Relaxed surfaces of Ag2CdSnSe3S (Cm)

Miller indices refer to the conventional cell with roughly a = 8.5 Å, b = 8.6 Å, c = 7.4 Å, beta = 124.4°. A slab's termination, or an adsorbate's site, needn't be the most stable one. Unless it was free, the lattice is the bulk crystal's, which may come from another functional.

A (111) slab (12 Ag, 6 Cd, 6 S, 18 Se and 6 Sn atoms), relaxed in r2SCAN+rVV10 with the first 16 atoms held:
48
Lattice="5.9007 0 0 -2.8092 10.7372 0 0 0 34.0422" pbc="T T F"
Se 3.005 0.939 13.921
Sn 4.427 3.012 14.333
S 3.044 4.978 14.709
Ag -1.47 6.994 15.195
Se 3.029 9.187 15.646
Cd 1.454 0.596 16.053
Se -0.064 2.74 16.448
Ag 1.646 4.735 16.76
Se 0.118 6.826 17.282
Sn 1.54 8.9 17.693
S 2.966 0.129 18.07
Ag 4.353 2.144 18.556
Se 2.951 4.338 19.006
Cd -1.433 6.483 19.413
Se 2.95 8.628 19.808
Ag -1.241 10.622 20.121
Se 0.035 0.076 7.299
S 0.26 4.149 7.728
Sn 1.05 2.025 8.36
Se -0.149 8.261 8.774
Ag 1.138 6.035 9.06
Cd 1.545 10.185 9.319
Se 3.088 1.846 9.821
Ag -0.932 3.856 9.892
Se 3.191 5.76 10.581
Sn -1.377 7.915 10.957
S 3.091 9.838 11.375
Ag 1.483 1.069 11.765
Se 0.039 3.273 12.282
Cd 1.564 5.426 12.668
Se 0.028 7.564 13.069
Ag 1.696 9.57 13.426
Se 0.07 1.985 20.613
Sn 1.471 4.073 21.059
S 0.023 5.99 21.476
Ag 1.513 7.94 21.939
Se 0.095 10.178 22.355
Cd 4.396 1.609 22.726
Se 3.055 3.874 23.063
Ag -0.914 5.771 23.828
Se 3.114 7.818 24.01
Sn -1.498 10.012 24.355
S 0.206 1.437 24.672
Ag 1.232 4.019 24.787
Cd 1.013 7.434 25.594
Ag 4.33 0.369 25.797
Se -0.232 5.333 26.285
Se -0.267 9.61 26.56

A (11-2) slab (12 Ag, 6 Cd, 6 S, 18 Se and 6 Sn atoms), relaxed in r2SCAN+rVV10 with the first 16 atoms held:
48
Lattice="5.9007 0 0 2.8585 10.7783 0 0 0 34.0639" pbc="T T F"
Ag 4.455 6.007 13.896
S 5.853 4.002 14.393
Cd 4.34 1.951 14.67
Se 2.85 10.614 15.103
Ag 7.162 8.603 15.684
Se 2.745 6.42 15.872
Sn 1.336 4.346 16.366
Se 2.824 2.329 16.821
Ag 1.519 0.087 17.243
S 5.775 8.861 17.741
Cd 4.263 6.809 18.018
Se 5.814 4.694 18.45
Ag 4.226 2.683 19.032
Se 5.709 0.5 19.219
Sn 7.159 9.204 19.713
Se 2.746 7.187 20.168
S 3.195 4.973 7.709
Se 3.007 0.714 7.773
Ag 7.382 6.469 8.313
Cd 1.955 2.892 8.538
Se 5.518 7.717 9.317
Ag 4.315 10.5 9.401
Sn 4.428 5.424 9.755
Ag 4.117 1.011 10.086
Se 5.746 3.253 10.126
S 2.74 10.008 11.126
Cd 7.289 7.837 11.345
Se 2.873 5.672 11.782
Ag 1.289 3.576 12.309
Se 2.904 1.503 12.482
Sn 4.264 10.279 13.018
Se 5.74 8.246 13.486
Ag 1.533 4.9 20.503
S 2.842 2.897 21.118
Cd 1.303 0.86 21.381
Se 5.69 9.503 21.792
Ag 4.113 7.439 22.445
Se 5.701 5.342 22.49
Sn 4.247 3.325 23.07
Se 5.557 1.158 23.453
Ag 6.751 9.942 24.197
S 2.584 7.971 24.344
Cd 7.251 5.637 24.676
Ag 1.707 1.51 24.938
Se 3.022 3.702 25.248
Sn 4.601 8.145 25.633
Se 5.428 10.349 26.395
Se 5.61 6.179 26.671
